Relaxed structures from a DFT study of S on Rh's site at the 1/2⟨110⟩ 60° dislocation in Rh (Fm-3m)

They can include metastable forms and reference structures, such as a clean host or a free molecule. Learned potentials proposed many of the starting structures, and made any amorphous part.

The defect in the dipole's cell (Rh629S), relaxed in PBEsol with the first 426 atoms held:
630
Lattice="40.6923 0 -0.6684 1.2043 26.2167 0.6924 0 0 8.0214" pbc="T T T"
Rh 39.639 9.877 -0.299
Rh 38.204 7.618 -0.202
Rh 35.098 9.699 -0.171
Rh 36.579 11.949 -0.233
Rh 33.527 14.043 -0.163
Rh 33.828 0.95 -0.06
Rh 30.61 3.037 -0.112
Rh 35.337 3.162 -0.056
Rh 27.461 5.187 -0.125
Rh 32.133 5.243 -0.098
Rh 36.815 5.379 -0.078
Rh 24.398 7.395 -0.107
Rh 29.011 7.377 -0.102
Rh 19.806 7.525 -0.113
Rh 33.62 7.463 -0.122
Rh 25.966 9.565 -0.075
Rh 30.534 9.587 -0.102
Rh 21.406 9.667 -0.066
Rh 32.038 11.811 -0.119
Rh 38.6 1.124 0.007
Rh 40.088 3.338 0.003
Rh 2.021 7.829 0.24
Rh 0.868 5.543 0.703
Rh 36.815 22.917 0.705
Rh 38.303 25.131 0.701
Rh 2.701 1.299 0.774
Rh 40.088 20.876 0.786
Rh 41.566 23.092 0.764
Rh 7.524 1.367 0.937
Rh 4.237 3.482 0.891
Rh 40.325 14.306 0.942
Rh 38.699 18.637 0.91
Rh 12.33 1.321 1.006
Rh 9.119 3.534 1.036
Rh 40.47 7.722 1.049
Rh 38.845 12.043 1.031
Rh 37.264 16.377 1.008
Rh 13.991 3.427 1.091
Rh 5.761 5.64 1.101
Rh 37.373 9.78 1.11
Rh 35.793 14.118 1.095
Rh 25.124 5.201 1.198
Rh 29.797 5.202 1.227
Rh 20.435 5.313 1.179
Rh 34.471 5.305 1.249
Rh 15.682 5.508 1.171
Rh 10.679 5.668 1.161
Rh 22.096 7.448 1.227
Rh 26.704 7.371 1.234
Rh 31.317 7.41 1.23
Rh 35.918 7.533 1.186
Rh 17.535 7.624 1.223
Rh 13.092 7.872 1.235
Rh 32.817 9.634 1.207
Rh 34.31 11.87 1.167
Rh 36.211 1.033 1.312
Rh 32.972 3.09 1.255
Rh 37.709 3.246 1.306
Rh 39.172 5.462 1.281
Rh 8.712 7.89 1.279
Rh 23.683 9.601 1.267
Rh 28.251 9.561 1.252
Rh 19.139 9.757 1.275
Rh 14.644 9.988 1.295
Rh 10.167 10.113 1.344
Rh 16.198 12.118 1.341
Rh 4.257 7.856 1.431
Rh 5.706 10.07 1.444
Rh 7.198 12.293 1.428
Rh 11.697 12.292 1.371
Rh 13.247 14.443 1.402
Rh 8.709 14.504 1.432
Rh 14.805 16.59 1.442
Rh 2.382 25.305 1.436
Rh 2.685 12.212 1.54
Rh 4.172 14.444 1.496
Rh 1.112 16.556 1.548
Rh 5.676 16.668 1.478
Rh 10.244 16.691 1.451
Rh 2.59 18.792 1.498
Rh 7.199 18.879 1.478
Rh 11.812 18.861 1.483
Rh 4.077 21.012 1.474
Rh 13.427 21.012 1.526
Rh 8.749 21.069 1.501
Rh 5.6 23.218 1.488
Rh 7.151 25.407 1.544
Rh 1.209 9.975 1.613
Rh 10.326 23.24 1.551
Rh 11.919 25.398 1.622
Rh 35.906 25.035 1.999
Rh 0.304 1.219 2.051
Rh 1.797 3.434 2.077
Rh 37.731 20.793 2.1
Rh 39.194 23.009 2.075
Rh 40.692 25.222 2.07
Rh 5.11 1.342 2.204
Rh 40.986 18.722 2.196
Rh 9.931 1.367 2.315
Rh 6.673 3.512 2.323
Rh 3.327 5.594 2.303
Rh 41.111 12.137 2.288
Rh 39.531 16.474 2.272
Rh 36.434 18.532 2.334
Rh 14.732 1.227 2.363
Rh 16.392 3.313 2.441
Rh 11.568 3.517 2.406
Rh 39.639 9.877 2.374
Rh 36.579 11.949 2.441
Rh 38.059 14.212 2.351
Rh 35.003 16.28 2.438
Rh 27.461 5.187 2.549
Rh 18.073 5.403 2.511
Rh 13.223 5.612 2.504
Rh 8.193 5.663 2.482
Rh 38.204 7.618 2.472
Rh 35.098 9.699 2.502
Rh 33.527 14.043 2.511
Rh 33.828 0.95 2.613
Rh 30.61 3.037 2.562
Rh 35.337 3.162 2.617
Rh 32.133 5.243 2.576
Rh 36.815 5.379 2.596
Rh 24.398 7.395 2.567
Rh 29.011 7.377 2.572
Rh 19.806 7.525 2.561
Rh 33.62 7.463 2.552
Rh 15.296 7.746 2.563
Rh 10.905 7.923 2.589
Rh 25.966 9.565 2.599
Rh 30.534 9.587 2.572
Rh 21.406 9.667 2.608
Rh 16.886 9.868 2.619
Rh 32.038 11.811 2.554
Rh 38.6 1.124 2.681
Rh 40.088 3.338 2.677
Rh 6.492 7.859 2.666
Rh 7.936 10.096 2.723
Rh 12.404 10.082 2.652
Rh 18.446 12.002 2.666
Rh 13.949 12.223 2.691
Rh 9.446 12.31 2.731
Rh 15.511 14.36 2.73
Rh 4.946 12.263 2.812
Rh 6.442 14.485 2.795
Rh 10.978 14.492 2.751
Rh 3.393 16.621 2.843
Rh 7.96 16.694 2.798
Rh 12.528 16.655 2.783
Rh 4.893 18.845 2.82
Rh 14.114 18.809 2.823
Rh 9.506 18.885 2.816
Rh 1.739 20.95 2.801
Rh 6.413 21.054 2.822
Rh 3.238 23.165 2.794
Rh 4.764 25.371 2.82
Rh 2.021 7.829 2.913
Rh 3.464 10.04 2.855
Rh 1.901 14.385 2.884
Rh 11.086 21.055 2.852
Rh 7.963 23.243 2.859
Rh 12.687 23.206 2.908
Rh 9.538 25.418 2.928
Rh 14.3 25.339 2.979
Rh 2.701 1.299 3.447
Rh 0.868 5.543 3.376
Rh 36.815 22.917 3.379
Rh 41.566 23.092 3.438
Rh 38.303 25.131 3.375
Rh 40.088 20.876 3.459
Rh 7.524 1.367 3.611
Rh 4.237 3.482 3.565
Rh 40.325 14.306 3.616
Rh 38.699 18.637 3.584
Rh 12.33 1.321 3.679
Rh 9.119 3.534 3.71
Rh 40.47 7.722 3.722
Rh 38.845 12.043 3.705
Rh 37.264 16.377 3.682
Rh 13.991 3.427 3.765
Rh 15.682 5.508 3.845
Rh 5.761 5.64 3.775
Rh 10.679 5.668 3.835
Rh 37.373 9.78 3.784
Rh 34.31 11.87 3.84
Rh 35.793 14.118 3.769
Rh 32.972 3.09 3.929
Rh 25.124 5.201 3.871
Rh 29.797 5.202 3.901
Rh 20.435 5.313 3.852
Rh 34.471 5.305 3.923
Rh 22.096 7.448 3.901
Rh 26.704 7.371 3.908
Rh 31.317 7.41 3.904
Rh 35.918 7.533 3.86
Rh 17.535 7.624 3.897
Rh 13.092 7.872 3.909
Rh 23.683 9.601 3.941
Rh 28.251 9.561 3.926
Rh 32.817 9.634 3.881
Rh 19.139 9.757 3.949
Rh 36.211 1.033 3.985
Rh 37.709 3.246 3.98
Rh 39.172 5.462 3.955
Rh 8.712 7.89 3.953
Rh 14.644 9.988 3.969
Rh 10.167 10.113 4.018
Rh 16.198 12.118 4.015
Rh 11.697 12.292 4.044
Rh 4.257 7.856 4.105
Rh 5.706 10.07 4.117
Rh 7.198 12.293 4.102
Rh 13.247 14.443 4.076
Rh 8.709 14.504 4.106
Rh 14.805 16.59 4.116
Rh 10.244 16.691 4.125
Rh 4.077 21.012 4.148
Rh 2.382 25.305 4.11
Rh 2.685 12.212 4.213
Rh 4.172 14.444 4.17
Rh 1.112 16.556 4.222
Rh 5.676 16.668 4.152
Rh 2.59 18.792 4.172
Rh 7.199 18.879 4.152
Rh 11.812 18.861 4.156
Rh 13.427 21.012 4.2
Rh 8.749 21.069 4.175
Rh 5.6 23.218 4.161
Rh 10.326 23.24 4.225
Rh 7.151 25.407 4.217
Rh 1.209 9.975 4.286
Rh 11.919 25.398 4.295
Rh 0.304 1.219 4.725
Rh 39.194 23.009 4.749
Rh 35.906 25.035 4.672
Rh 40.692 25.222 4.744
Rh 1.797 3.434 4.751
Rh 37.731 20.793 4.774
Rh 5.11 1.342 4.877
Rh 39.531 16.474 4.946
Rh 40.986 18.722 4.87
Rh 14.732 1.227 5.036
Rh 9.931 1.367 4.989
Rh 6.672 3.512 4.996
Rh 3.327 5.594 4.977
Rh 39.639 9.877 5.048
Rh 41.111 12.137 4.962
Rh 38.059 14.212 5.025
Rh 36.434 18.532 5.008
Rh 16.392 3.313 5.115
Rh 11.568 3.517 5.079
Rh 38.204 7.618 5.146
Rh 36.579 11.949 5.114
Rh 35.003 16.28 5.112
Rh 30.61 3.037 5.236
Rh 27.461 5.187 5.223
Rh 32.133 5.243 5.25
Rh 18.073 5.403 5.184
Rh 13.223 5.612 5.177
Rh 8.193 5.663 5.156
Rh 24.398 7.395 5.241
Rh 29.011 7.377 5.246
Rh 19.806 7.525 5.234
Rh 33.62 7.463 5.226
Rh 15.296 7.746 5.237
Rh 30.534 9.587 5.246
Rh 35.098 9.699 5.176
Rh 32.038 11.811 5.228
Rh 33.527 14.043 5.185
Rh 33.828 0.95 5.287
Rh 35.337 3.162 5.291
Rh 40.088 3.338 5.35
Rh 36.815 5.379 5.27
Rh 6.492 7.859 5.34
Rh 10.905 7.923 5.263
Rh 25.966 9.565 5.272
Rh 21.406 9.667 5.282
Rh 16.886 9.868 5.293
Rh 12.404 10.082 5.325
Rh 18.446 12.002 5.34
Rh 38.6 1.124 5.354
Rh 7.936 10.096 5.397
Rh 13.949 12.223 5.365
Rh 9.446 12.31 5.404
Rh 15.511 14.36 5.403
Rh 10.978 14.492 5.425
Rh 3.464 10.04 5.529
Rh 4.946 12.263 5.486
Rh 6.442 14.485 5.469
Rh 3.393 16.621 5.517
Rh 7.96 16.694 5.472
Rh 12.528 16.655 5.456
Rh 4.893 18.845 5.494
Rh 14.114 18.809 5.497
Rh 9.506 18.885 5.49
Rh 1.739 20.95 5.475
Rh 6.413 21.054 5.496
Rh 11.086 21.055 5.526
Rh 3.238 23.165 5.468
Rh 7.963 23.243 5.533
Rh 4.764 25.371 5.494
Rh 2.021 7.829 5.587
Rh 1.901 14.385 5.557
Rh 12.687 23.206 5.582
Rh 9.538 25.418 5.602
Rh 14.3 25.339 5.653
Rh 0.868 5.543 6.05
Rh 38.303 25.131 6.049
Rh 2.701 1.299 6.121
Rh 40.088 20.876 6.133
Rh 36.815 22.917 6.052
Rh 41.566 23.092 6.112
Rh 4.237 3.482 6.239
Rh 7.524 1.367 6.284
Rh 40.325 14.306 6.29
Rh 38.699 18.637 6.258
Rh 12.33 1.321 6.353
Rh 13.991 3.427 6.438
Rh 9.119 3.534 6.383
Rh 5.761 5.64 6.449
Rh 40.47 7.722 6.396
Rh 38.845 12.043 6.378
Rh 35.793 14.118 6.442
Rh 37.264 16.377 6.356
Rh 25.124 5.201 6.545
Rh 20.435 5.313 6.526
Rh 15.682 5.508 6.518
Rh 10.679 5.668 6.509
Rh 35.918 7.533 6.533
Rh 37.373 9.78 6.457
Rh 34.31 11.87 6.514
Rh 32.972 3.09 6.603
Rh 29.797 5.202 6.575
Rh 34.471 5.305 6.596
Rh 39.172 5.462 6.629
Rh 22.096 7.448 6.574
Rh 26.704 7.371 6.581
Rh 31.317 7.41 6.577
Rh 17.535 7.624 6.571
Rh 8.712 7.89 6.627
Rh 13.092 7.872 6.583
Rh 23.683 9.601 6.614
Rh 28.251 9.561 6.599
Rh 32.817 9.634 6.554
Rh 19.139 9.757 6.622
Rh 14.644 9.988 6.643
Rh 36.211 1.033 6.659
Rh 37.709 3.246 6.654
Rh 10.167 10.113 6.691
Rh 16.198 12.118 6.689
Rh 11.697 12.292 6.718
Rh 4.257 7.856 6.778
Rh 5.706 10.071 6.791
Rh 7.198 12.293 6.775
Rh 4.172 14.444 6.843
Rh 13.247 14.443 6.75
Rh 8.709 14.504 6.78
Rh 14.805 16.59 6.79
Rh 5.676 16.668 6.826
Rh 10.244 16.691 6.799
Rh 2.59 18.792 6.846
Rh 7.199 18.879 6.826
Rh 11.812 18.861 6.83
Rh 4.077 21.012 6.821
Rh 8.749 21.069 6.848
Rh 5.6 23.218 6.835
Rh 2.382 25.305 6.784
Rh 2.685 12.212 6.887
Rh 1.112 16.556 6.895
Rh 13.427 21.012 6.874
Rh 10.326 23.24 6.898
Rh 7.151 25.407 6.891
Rh 1.209 9.975 6.96
Rh 11.919 25.398 6.969
Rh 35.906 25.035 7.346
Rh 0.304 1.219 7.398
Rh 1.797 3.434 7.424
Rh 37.731 20.793 7.447
Rh 39.194 23.009 7.422
Rh 40.692 25.222 7.417
Rh 40.986 18.722 7.544
Rh 5.11 1.342 7.551
Rh 41.111 12.137 7.635
Rh 39.531 16.474 7.62
Rh 14.732 1.227 7.71
Rh 9.931 1.367 7.662
Rh 6.672 3.512 7.67
Rh 3.327 5.594 7.651
Rh 38.059 14.212 7.698
Rh 36.434 18.532 7.681
Rh 16.392 3.313 7.788
Rh 11.568 3.517 7.753
Rh 8.193 5.663 7.829
Rh 35.003 16.28 7.785
Rh 18.073 5.403 7.858
Rh 13.223 5.612 7.851
Rh 15.296 7.746 7.911
Rh 10.905 7.924 7.936
Rh 6.492 7.859 8.014
Rh 16.886 9.868 7.967
Rh 12.404 10.082 7.999
Rh 18.446 12.002 8.014
Rh 13.949 12.223 8.038
Rh 7.936 10.096 8.07
Rh 9.446 12.31 8.078
Rh 15.511 14.36 8.078
Rh 6.442 14.485 8.143
Rh 10.978 14.492 8.1
Rh 7.96 16.694 8.146
Rh 12.528 16.655 8.131
Rh 1.739 20.95 8.149
Rh 3.238 23.165 8.142
Rh 3.464 10.04 8.202
Rh 4.946 12.263 8.16
Rh 1.901 14.385 8.232
Rh 3.393 16.621 8.191
Rh 4.893 18.845 8.168
Rh 14.114 18.809 8.171
Rh 9.506 18.885 8.164
Rh 6.413 21.054 8.171
Rh 11.086 21.055 8.2
Rh 7.963 23.243 8.207
Rh 4.764 25.371 8.168
Rh 12.687 23.206 8.256
Rh 14.3 25.339 8.327
Rh 9.538 25.418 8.276
Rh 19.524 1.008 -0.275
Rh 24.295 0.844 -0.231
Rh 29.053 0.842 -0.159
Rh 25.885 3.012 -0.169
Rh 21.16 3.11 -0.203
Rh 22.784 5.24 -0.148
Rh 27.501 11.752 -0.058
Rh 29.012 13.963 -0.056
Rh 22.965 11.812 -0.029
Rh 24.515 13.963 0.002
Rh 26.043 16.163 0.025
Rh 27.516 18.367 0.079
Rh 30.485 20.612 0.294
Rh 22.197 22.842 0.287
S 24.736 20.758 0.389
Rh 27.174 22.705 0.371
Rh 23.886 24.919 0.401
Rh 31.996 22.775 0.506
Rh 28.708 24.891 0.46
Rh 33.518 24.96 0.608
Rh 35.351 20.711 0.678
Rh 17.13 1.119 1.043
Rh 26.67 0.831 1.135
Rh 21.915 0.905 1.088
Rh 18.783 3.205 1.118
Rh 34.19 18.426 1.13
Rh 31.45 0.889 1.232
Rh 23.526 3.042 1.15
Rh 28.247 3.011 1.194
Rh 31.265 13.99 1.235
Rh 32.747 16.212 1.189
Rh 25.234 11.766 1.296
Rh 29.767 11.772 1.253
Rh 20.703 11.901 1.319
Rh 26.763 13.954 1.314
Rh 28.269 16.159 1.318
Rh 25.308 18.617 1.334
Rh 22.265 14.037 1.355
Rh 17.764 14.252 1.383
Rh 23.814 16.182 1.387
Rh 19.324 16.388 1.427
Rh 29.727 18.387 1.369
Rh 20.917 18.522 1.484
Rh 16.402 18.73 1.487
Rh 18.113 20.854 1.541
Rh 22.793 20.616 1.576
Rh 28.109 20.588 1.592
Rh 19.808 22.948 1.612
Rh 15.049 23.143 1.587
Rh 24.672 22.697 1.703
Rh 21.48 25.025 1.695
Rh 16.685 25.25 1.66
Rh 32.914 20.662 1.777
Rh 29.579 22.75 1.753
Rh 26.283 24.868 1.759
Rh 31.12 24.921 1.863
Rh 34.425 22.826 1.979
Rh 24.294 0.844 2.444
Rh 19.524 1.008 2.398
Rh 29.065 0.853 2.516
Rh 25.885 3.012 2.505
Rh 21.16 3.108 2.471
Rh 22.784 5.24 2.526
Rh 22.965 11.813 2.645
Rh 27.501 11.753 2.615
Rh 29.011 13.963 2.618
Rh 30.504 16.181 2.598
Rh 31.958 18.39 2.604
Rh 24.516 13.969 2.671
Rh 20.013 14.142 2.706
Rh 26.032 16.19 2.672
Rh 21.568 16.269 2.747
Rh 27.488 18.378 2.743
Rh 17.071 16.498 2.773
Rh 23.137 18.356 2.806
Rh 18.673 18.631 2.824
Rh 20.442 20.75 2.9
Rh 15.764 20.944 2.871
Rh 17.423 23.055 2.937
Rh 25.666 20.611 2.994
Rh 30.501 20.618 2.973
Rh 27.164 22.726 3.04
Rh 22.186 22.826 2.984
Rh 19.076 25.144 3.013
Rh 23.88 24.916 3.076
Rh 28.709 24.896 3.134
Rh 32.001 22.783 3.178
Rh 33.519 24.961 3.282
Rh 35.347 20.711 3.353
Rh 17.13 1.119 3.717
Rh 26.674 0.832 3.808
Rh 21.916 0.901 3.765
Rh 23.526 3.041 3.824
Rh 18.781 3.206 3.792
Rh 34.191 18.426 3.804
Rh 31.451 0.889 3.907
Rh 28.246 3.012 3.869
Rh 29.768 11.771 3.926
Rh 31.265 13.99 3.908
Rh 32.747 16.211 3.863
Rh 25.234 11.763 3.967
Rh 20.7 11.896 3.993
Rh 22.261 14.03 4.027
Rh 26.76 13.967 3.982
Rh 28.268 16.171 3.983
Rh 29.722 18.39 4.039
Rh 17.764 14.254 4.055
Rh 23.813 16.16 4.06
Rh 19.324 16.388 4.1
Rh 25.301 18.333 4.118
Rh 20.918 18.517 4.151
Rh 16.399 18.729 4.161
Rh 22.941 20.626 4.222
Rh 18.089 20.853 4.222
Rh 28.085 20.594 4.262
Rh 19.801 22.946 4.288
Rh 15.049 23.143 4.261
Rh 16.686 25.25 4.334
Rh 32.893 20.661 4.447
Rh 24.647 22.697 4.363
Rh 29.579 22.751 4.427
Rh 26.288 24.87 4.433
Rh 21.476 25.027 4.371
Rh 31.116 24.92 4.536
Rh 34.423 22.823 4.652
Rh 24.296 0.844 5.119
Rh 19.522 1.01 5.073
Rh 21.16 3.109 5.143
Rh 29.062 0.85 5.189
Rh 25.885 3.012 5.179
Rh 22.784 5.24 5.199
Rh 22.964 11.811 5.318
Rh 27.498 11.763 5.286
Rh 24.513 13.956 5.348
Rh 29.011 13.967 5.289
Rh 30.504 16.18 5.269
Rh 31.958 18.387 5.275
Rh 20.012 14.138 5.38
Rh 26.047 16.132 5.362
Rh 21.565 16.262 5.42
Rh 17.071 16.498 5.446
Rh 27.498 18.378 5.434
Rh 23.119 18.363 5.464
Rh 18.674 18.63 5.492
Rh 20.478 20.747 5.549
Rh 15.761 20.944 5.547
Rh 25.64 20.545 5.619
Rh 30.497 20.614 5.643
Rh 22.2 22.822 5.636
Rh 17.42 23.054 5.613
Rh 27.138 22.703 5.731
Rh 23.882 24.908 5.749
Rh 19.075 25.144 5.686
Rh 28.702 24.89 5.806
Rh 31.998 22.779 5.856
Rh 35.351 20.711 6.026
Rh 33.517 24.96 5.955
Rh 21.914 0.908 6.435
Rh 17.13 1.119 6.391
Rh 26.673 0.832 6.481
Rh 23.525 3.043 6.498
Rh 28.248 3.012 6.543
Rh 18.782 3.206 6.466
Rh 32.746 16.212 6.537
Rh 34.19 18.427 6.478
Rh 31.449 0.888 6.581
Rh 25.234 11.761 6.644
Rh 29.767 11.773 6.599
Rh 31.265 13.99 6.582
Rh 20.699 11.894 6.666
Rh 26.763 13.95 6.665
Rh 22.259 14.026 6.702
Rh 17.764 14.253 6.73
Rh 23.807 16.153 6.735
Rh 28.273 16.162 6.661
Rh 29.729 18.386 6.711
Rh 19.322 16.388 6.772
Rh 25.306 18.294 6.768
Rh 20.915 18.518 6.826
Rh 16.404 18.731 6.835
Rh 22.936 20.617 6.881
Rh 28.093 20.576 6.929
Rh 18.119 20.854 6.887
Rh 15.049 23.142 6.936
Rh 24.717 22.699 7.025
Rh 19.81 22.948 6.958
Rh 21.478 25.029 7.041
Rh 16.684 25.249 7.008
Rh 32.913 20.662 7.124
Rh 29.569 22.744 7.098
Rh 26.289 24.868 7.111
Rh 31.117 24.916 7.208
Rh 34.424 22.825 7.326
Rh 30.504 16.179 7.946
Rh 31.956 18.392 7.953
Rh 20.01 14.137 8.054
Rh 21.557 16.252 8.094
Rh 17.071 16.499 8.121
Rh 23.104 18.321 8.133
Rh 18.672 18.629 8.17
Rh 20.456 20.747 8.223
Rh 15.767 20.944 8.219
Rh 17.421 23.054 8.285
Rh 19.076 25.143 8.36
